Relaxed surfaces of Ca2Pb3Si3O11 (P-6)

Miller indices refer to the conventional cell with roughly a = 9.9 Å, c = 10.2 Å. A slab's termination, or an adsorbate's site, needn't be the most stable one. Unless it was free, the lattice is the bulk crystal's, which may come from another functional.

A (0001) slab (12 Ca, 66 O, 18 Pb and 18 Si atoms), relaxed in r2SCAN with the first 66 atoms held:
114
Lattice="9.9267 0 0 -4.9634 8.5968 0 0 0 34.6661" pbc="T T F"
O -0.804 2.735 11.798
O 2.997 6.533 11.798
O -2.193 7.926 11.798
Pb 1.324 2.355 12.577
Pb -3.586 6.272 12.577
Pb 2.262 8.566 12.577
O 1.321 4.641 12.672
O -1.604 5.133 12.672
O 0.284 7.42 12.672
O 4.33 1.319 12.77
O 6.62 3.091 12.77
O 3.94 4.187 12.77
Si -1.772 3.503 12.857
Si 2.816 5.311 12.857
Si -1.044 8.38 12.857
Ca 4.963 2.866 14.388
O -1.129 3.22 14.388
Ca 0 5.731 14.388
O 2.739 6.009 14.388
O -1.61 7.964 14.388
Si -1.772 3.503 15.919
Si 2.816 5.311 15.919
Si -1.044 8.38 15.919
O 4.33 1.319 16.006
O 6.62 3.091 16.006
O 3.94 4.187 16.006
O 1.321 4.641 16.104
O -1.604 5.133 16.104
O 0.284 7.42 16.104
Pb 1.324 2.355 16.199
Pb -3.586 6.272 16.199
Pb 2.262 8.566 16.199
O -0.804 2.735 16.978
O 2.997 6.533 16.978
O -2.193 7.926 16.978
Ca 4.963 2.866 17.688
Ca 0 5.731 17.843
O 6.858 0.749 18.21
O 2.182 2.283 18.21
O 5.849 5.565 18.21
Pb 2.588 0.153 19.477
Si 5.954 0.221 19.477
O 4.59 1.14 19.477
Pb 8.5 2.165 19.477
Si 2.178 3.33 19.477
O 6.645 3.405 19.477
O 3.655 4.052 19.477
O 0.988 4.388 19.477
Si 6.758 5.045 19.477
O -1.657 5.547 19.477
Pb 3.801 6.279 19.477
O 0.669 7.259 19.477
O 6.858 0.749 20.744
O 2.182 2.283 20.744
O 5.849 5.565 20.744
Ca 0 5.731 21.111
Ca 4.963 2.866 21.266
O -0.804 2.735 21.976
O 2.997 6.533 21.976
O -2.193 7.926 21.976
Pb 1.324 2.355 22.756
Pb -3.586 6.272 22.756
Pb 2.262 8.566 22.756
O 1.321 4.641 22.851
O -1.604 5.133 22.851
O 0.284 7.42 22.851
Ca 0 5.731 7.838
O 6.474 1.051 7.911
O 2.637 2.464 7.911
O 5.779 5.081 7.911
Ca 4.963 2.866 7.962
Si 5.932 0.288 9.221
Si 2.247 3.316 9.221
O 1.061 4.413 9.154
Si 6.712 4.993 9.221
O -1.672 5.471 9.154
O 0.611 7.309 9.154
Pb 2.554 0.221 9.47
Pb 8.458 2.101 9.47
Pb 3.878 6.274 9.47
O 4.581 1.123 9.68
O 6.664 3.406 9.68
O 3.645 4.068 9.68
O 7.073 0.546 10.402
O 1.9 2.198 10.402
O 5.917 5.852 10.402
Ca 0 5.731 10.975
Ca 4.963 2.866 11.238
O 4.359 1.316 22.96
O 6.608 3.117 22.96
Si -1.771 3.509 23.031
O 3.923 4.164 22.96
Si 2.81 5.308 23.031
Si -1.039 8.376 23.031
O -1.004 3.147 24.45
O 2.74 6.154 24.45
O -1.736 7.893 24.45
Ca 4.963 2.866 24.701
Ca 0 5.731 24.789
O 3.39 1.491 26.013
O 6.94 2.191 26.013
Si -1.614 3.08 26
O 4.56 4.915 26.013
Si 3.103 5.659 26
Si -1.489 8.455 26
O 1.838 4.624 26.245
O -1.878 4.693 26.245
O 0.04 7.876 26.245
O -0.445 2.44 26.907
O 3.072 6.992 26.907
O -2.628 7.762 26.907
Pb 6.754 0.15 27.328
Pb 1.716 2.673 27.328
Pb 6.42 5.774 27.328

A (10-11) slab (12 Ca, 66 O, 18 Pb and 18 Si atoms), relaxed in r2SCAN with the first 54 atoms held:
114
Lattice="9.9267 0 0 4.9634 13.323 0 0 0 29.7886" pbc="T T F"
Ca 9.927 0.379 11.751
Ca 9.927 9.332 11.811
O 7.146 8.557 11.919
O 8.904 11.47 11.886
O 9.553 6.852 11.975
O 4.159 9.791 12.369
Pb 6.341 2.112 12.506
Si 13.118 11.095 12.466
Pb 7.552 6.215 12.729
Si 10.917 6.259 12.677
O 11.583 10.762 12.724
O 2.997 2.875 12.809
Si 2.816 1.278 13.06
O 11.822 7.567 13.091
Pb 6.288 10.141 13.162
O 8.322 1.304 13.315
O 1.321 0.987 13.691
O 13.761 12.082 13.669
O 10.596 5.253 13.868
Ca 9.927 11.853 13.94
O 3.94 0.62 13.975
Ca 9.927 3.019 13.98
O 9.294 9.619 14.078
O 5.849 3.193 14.344
Si 8.155 0.111 14.441
Pb 3.801 4.621 14.616
O 11.583 13.235 14.812
O 7.734 7.593 14.971
Pb 12.188 8.601 14.984
O 8.269 4.149 15.175
Si 8.883 8.695 15.307
Pb 6.288 12.907 15.499
Si 6.758 3.825 15.559
O 9.123 0.425 15.711
O 10.211 7.934 15.921
O 5.849 5.128 15.979
O 2.997 6.694 16.035
Ca 4.963 1.052 16.07
O 10.915 3.401 16.061
Ca 9.927 5.516 16.089
O 9.294 12.092 16.166
O 3.655 3.184 16.317
O 8.316 9.596 16.612
Pb 6.341 7.121 16.737
O 6.645 2.766 16.812
O 2.182 1.075 16.852
Si 2.178 2.718 16.869
Si 8.883 11.034 17.283
Pb 12.188 11.368 17.321
O 8.322 6.458 17.669
Si 2.816 6.715 17.652
Pb 8.5 1.966 17.759
O 6.858 0.085 18.024
O 11.247 6.141 18.044
O 9.938 1.545 7.542
O 10.689 8.661 7.809
Pb 8.938 10.157 8.023
Pb 2.043 0.868 8.288
O 12.911 13.089 8.404
Si 9.07 0.877 8.714
Si 11.553 9.265 9.029
O 13.152 9.513 9.054
O 10.755 10.7 9.354
O 7.898 12.206 9.446
O 0.374 0.072 9.532
Ca 4.872 11.017 9.579
Ca 9.61 6.659 9.654
O 8.521 8.813 9.72
O 5.819 8.958 9.665
O 9.649 4.406 9.79
O 8.445 1.925 9.871
Pb 11.386 12.737 9.961
O 7.261 6.62 10.317
Si 7.093 8.232 10.302
O 11.348 8.251 10.309
Si 8.958 3.292 10.697
Pb 2.092 3.623 10.695
Pb 3.718 7.943 10.738
O 13.28 12.013 11.12
Si 7.769 12.24 11.061
O 11.843 5.569 11.52
O 6.279 11.662 11.528
O 2.732 0.538 11.556
O 10.199 2.701 11.647
O 7.772 3.728 11.734
O 12.601 8.33 18.146
O 10.223 10.514 18.11
Ca 9.927 8.16 18.188
Ca 5.16 3.675 18.266
O 4.546 1.297 18.409
O 7.761 11.504 18.386
O 2.182 3.036 18.509
O 3.882 5.945 18.609
O 9.184 4.276 18.926
Si 8.204 5.557 19.026
Pb 2.658 0.479 19.065
Si 5.923 0.778 19.217
O 6.663 5.273 19.343
O 12.699 10.673 19.471
O 6.679 2.151 19.568
Si 13.003 9.099 19.563
Pb 11.231 4.618 19.655
O 4.609 8.77 19.93
O 8.934 6.567 20.176
Ca 5.284 6.681 20.248
O 8.799 9.221 20.176
Pb 6.599 10.13 20.187
Ca 10.551 10.885 20.307
O 10.368 13.028 20.306
O 11.86 8.557 20.648
Si 8.477 7.883 21.078
O 6.884 7.935 21.288
Pb 11.396 7.121 22.177
O 9.431 7.846 22.393

A (10-10) slab (12 Ca, 66 O, 18 Pb and 18 Si atoms), relaxed in r2SCAN with the first 59 atoms held:
114
Lattice="9.9267 0 0 0 10.1782 0 0 0 32.0958" pbc="T T F"
O 2.997 2.59 11.739
O 2.997 7.588 11.739
Pb 6.341 1.811 12
Pb 3.801 5.089 11.993
Pb 6.341 8.368 12
O 2.739 0 12.263
Ca 0 0 12.541
Ca 0 3.455 12.541
Ca 0 6.723 12.541
O 5.849 3.822 12.707
O 8.269 5.089 12.725
O 5.849 6.356 12.707
Si 2.816 1.531 12.961
Si 2.816 8.648 12.961
O 8.322 1.716 13.139
O 8.322 8.463 13.139
Si 6.758 5.089 13.227
O 1.321 1.716 13.631
O 1.321 8.463 13.631
O 0.988 5.089 13.884
O 3.94 1.618 14.085
O 3.94 8.56 14.085
O 3.655 5.089 14.22
Si 8.155 1.531 14.769
Si 8.155 8.648 14.769
Si 2.178 5.089 14.942
O 6.645 5.089 14.867
O 8.798 0 15.052
O 6.62 1.618 15.181
O 6.62 8.56 15.181
Ca 4.963 0 15.406
Ca 4.963 3.3 15.406
Ca 4.963 6.878 15.406
O 9.123 2.59 15.537
O 9.123 7.588 15.537
Pb 1.324 1.811 15.917
Pb 1.324 8.368 15.917
O 2.182 3.822 15.989
O 2.182 6.356 15.989
Pb 8.5 5.089 16.107
O 4.33 1.618 16.953
O 4.33 8.56 16.953
O 4.59 5.089 17.132
O 6.858 3.822 17.523
O 6.858 6.356 17.523
Pb 2.588 5.089 18.119
Si 5.954 5.089 18.051
Pb 7.225 1.811 18.303
Pb 7.225 8.368 18.303
Si 3.92 1.531 18.489
Si 3.92 8.648 18.489
O 3.353 0 18.904
O 2.771 2.59 18.943
O 2.771 7.588 18.943
O 5.247 1.716 19.449
O 5.247 8.463 19.449
O 5.632 5.089 19.61
O 7.96 2.59 20.336
O 7.96 7.588 20.336
O 9.456 5.089 8.354
O 9.765 1.691 8.54
O 9.765 8.487 8.54
Pb 3.715 5.089 8.64
O 1.956 3.876 8.943
O 1.956 6.302 8.943
Si 0.834 5.089 9.257
Pb 1.921 1.689 9.502
Pb 1.921 8.489 9.502
Si 8.954 1.531 9.897
Pb 7.862 5.089 9.85
Si 8.954 8.647 9.897
O 8.324 0 10.204
O 7.787 2.6 10.315
O 7.787 7.579 10.315
O 0.352 5.089 10.808
O 0.255 1.69 11.019
O 0.255 8.489 11.019
Pb 8.709 5.089 20.315
Pb 1.34 1.799 20.458
Pb 1.34 8.379 20.458
O 7.651 0 20.789
Ca 4.881 0 21.14
Ca 4.869 3.477 21.246
O 0.832 3.805 21.19
O 3.215 5.089 21.211
O 0.832 6.374 21.19
Ca 4.869 6.701 21.246
Si 7.719 1.507 21.524
Si 7.719 8.672 21.524
O 3.221 1.675 21.712
O 3.221 8.503 21.712
Si 1.727 5.089 21.778
O 6.246 1.685 22.211
O 6.246 8.493 22.211
O 5.916 5.089 22.514
O 8.575 5.089 22.486
O 8.865 1.516 22.649
O 8.865 8.662 22.649
Si 3.109 1.556 23.364
O 1.426 5.089 23.364
Si 7.208 5.089 23.441
Si 3.109 8.622 23.364
Ca 9.878 3.381 23.458
Ca 9.878 6.798 23.458
O 3.668 0 23.666
Ca 0.132 0 23.757
O 1.562 1.694 23.805
O 1.562 8.484 23.805
O 4.16 2.601 23.985
O 4.16 7.577 23.985
O 7.466 3.745 24.344
O 7.466 6.433 24.344
Pb 6.176 1.959 24.489
Pb 6.176 8.22 24.489

A (11-21) slab (18 Ca, 99 O, 27 Pb and 27 Si atoms), relaxed in r2SCAN with the first 97 atoms held:
171
Lattice="14.2175 0 0 3.8211 13.6944 0 0 0 30.9852" pbc="T T F"
Ca 1.348 4.621 11.799
Ca 4.924 0.14 11.867
O 5.734 5.147 11.866
Si 1.699 1.012 11.973
O 5.413 2.454 12.035
O 13.238 4.541 11.971
Si 10.61 1.388 12.054
O 4.616 13.358 12.231
O 2.697 8.798 12.299
Si 4.188 9.575 12.392
O 9.694 11.166 12.434
O 10.642 5.212 12.489
O 7.767 6.74 12.478
O 5.248 8.333 12.623
O 7.203 11.987 12.594
O 12.045 0.942 12.681
Si 8.156 10.65 12.696
O 3.515 4.146 12.817
Si 12.183 5.068 13.041
Si 6.883 5.497 13.046
O 9.602 2.032 13.103
O 2.608 1.04 13.341
Ca 7.287 1.934 13.314
Ca 3.821 6.499 13.314
Pb 10.119 7.49 13.409
O 7.731 4.214 13.454
O 12.455 6.589 13.6
O 15.69 6.085 13.749
Pb 14.238 7.853 13.71
O 4.144 10.506 13.726
Pb 11.391 11.566 13.758
O 5.686 0.436 14.093
O 7.932 9.851 14.055
O 5.971 6.011 14.321
Pb 5.806 12.483 14.262
O 12.104 4.101 14.369
Pb 13.399 2.289 14.5
Pb 3.45 2.657 14.553
O 11.346 9.456 14.669
Ca 9.649 3.728 14.76
Ca 6.295 8.377 14.828
O 1.406 3.658 14.872
Si 1.488 5.255 15.174
O 10.017 6.173 15.208
O 3.929 7.95 15.253
Pb 16.831 9.821 15.298
Pb 13.983 13.534 15.345
O 8.003 2.195 15.512
Si 9.283 13.443 15.511
O 10.078 12 15.581
O 11.346 1.626 15.785
O 3.033 5.551 15.776
O 7.723 13.222 15.917
Pb 6.042 4.625 16.14
O 14.571 5.804 16.146
O 8.154 7.871 16.146
Si 11.978 9.365 16.166
Ca 12.21 5.672 16.328
Ca 8.634 10.153 16.26
O 13.02 10.679 16.327
Si 8.985 6.544 16.434
O 6.307 10.072 16.432
Si 3.68 6.919 16.516
O 12.7 7.986 16.496
O 8.081 5.195 16.692
O 6.162 0.635 16.76
Si 7.654 1.412 16.853
O 13.16 3.003 16.896
O 15.054 12.271 16.939
O 3.711 10.744 16.951
O 8.713 0.17 17.085
O 10.669 3.825 17.056
O 5.114 6.473 17.142
Si 11.621 2.488 17.158
O 10.801 9.678 17.278
Si 5.252 10.6 17.502
Si 14.17 11.029 17.508
O 2.671 7.564 17.565
O 9.895 6.572 17.803
Ca 14.573 7.466 17.775
Ca 11.108 12.03 17.775
O 15.017 9.745 17.915
Pb 17.405 13.022 17.871
O 5.524 12.121 18.061
O 7.61 2.343 18.187
Pb 14.856 3.403 18.219
O 8.759 11.616 18.21
Pb 7.308 13.384 18.172
O 11.397 1.688 18.516
O 12.972 5.968 18.554
Pb 9.271 4.32 18.723
O 5.173 9.633 18.83
O 13.258 11.543 18.782
Pb 6.469 7.821 18.961
Pb 10.736 8.189 19.014
O 0.594 1.294 19.13
Ca 2.718 9.259 19.221
O 9.695 11.974 7.896
O 7.017 12.946 8.299
Si 8.628 12.868 8.646
Pb 2.998 1.489 8.733
O 5.139 0.828 8.781
O 8.546 0.496 9.091
Pb 3.858 6.279 9.334
Pb 6.991 1.967 9.378
O 2.551 8.166 9.585
Pb 10.351 10.755 9.801
O 3.972 3.963 10.203
O 8.647 12.299 10.192
Ca 6.384 11.842 10.452
O 12.022 11.916 10.599
Si 12.335 13.482 10.552
O 2.717 0.588 10.761
O 10.866 2.525 10.888
Pb 6.717 7.958 10.937
Ca 13.016 2.534 11.06
Si 16.232 7.835 11.064
O 4.434 10.593 11.16
O 7.31 0.669 11.315
Pb 9.253 4.054 11.32
O 2.804 6.352 11.261
O 7.665 9.83 11.331
O 9.939 0.053 11.373
O 14.706 7.631 11.463
O 0.907 2.348 11.573
Si 4.658 3.831 11.669
Pb 17.002 12.184 12.096
Ca 13.761 13.648 19.248
O 8.707 9.259 19.337
Si 8.797 10.842 19.676
O 17.335 11.834 19.666
O 11.435 13.491 19.695
Pb 3.057 5.595 19.939
O 15.367 7.575 19.898
Si 12.826 5.238 19.994
O 13.943 3.98 20.16
O 11.433 4.426 20.209
O 10.34 11.17 20.237
O 4.445 7.201 20.261
O 4.813 1.603 20.486
Pb 6.999 1.783 20.535
Ca 12.409 2.196 20.489
O 2.334 2.429 20.468
Si 1.241 1.21 20.599
O 7.68 11.549 20.596
O 15.623 13.64 20.634
Ca 5.368 11.02 20.654
Pb 13.446 10.115 20.847
Si 16.367 12.232 20.97
Si 11.131 12.457 20.982
O 13.288 6.334 21.148
O 5.644 13.486 21.141
O 6.172 8.782 21.243
O 15.408 10.953 21.183
Si 14.799 7.04 21.323
O 3.675 9.535 21.274
Si 3.78 2.517 21.363
O 3.931 4.094 21.504
Si 4.687 8.226 21.562
O 12.52 11.973 21.594
O 15.832 5.842 21.748
O 14.398 1.707 21.788
O 10.189 13.331 21.936
Ca 8.023 13.416 21.9
Ca 1.409 3.786 22.181
O 17.37 12.329 22.268
O 14.768 8.228 22.408
O 3.355 1.73 22.702
O 4.12 7.718 22.97
Pb 16.646 9.251 23.185
Pb 4.462 13.676 23.209
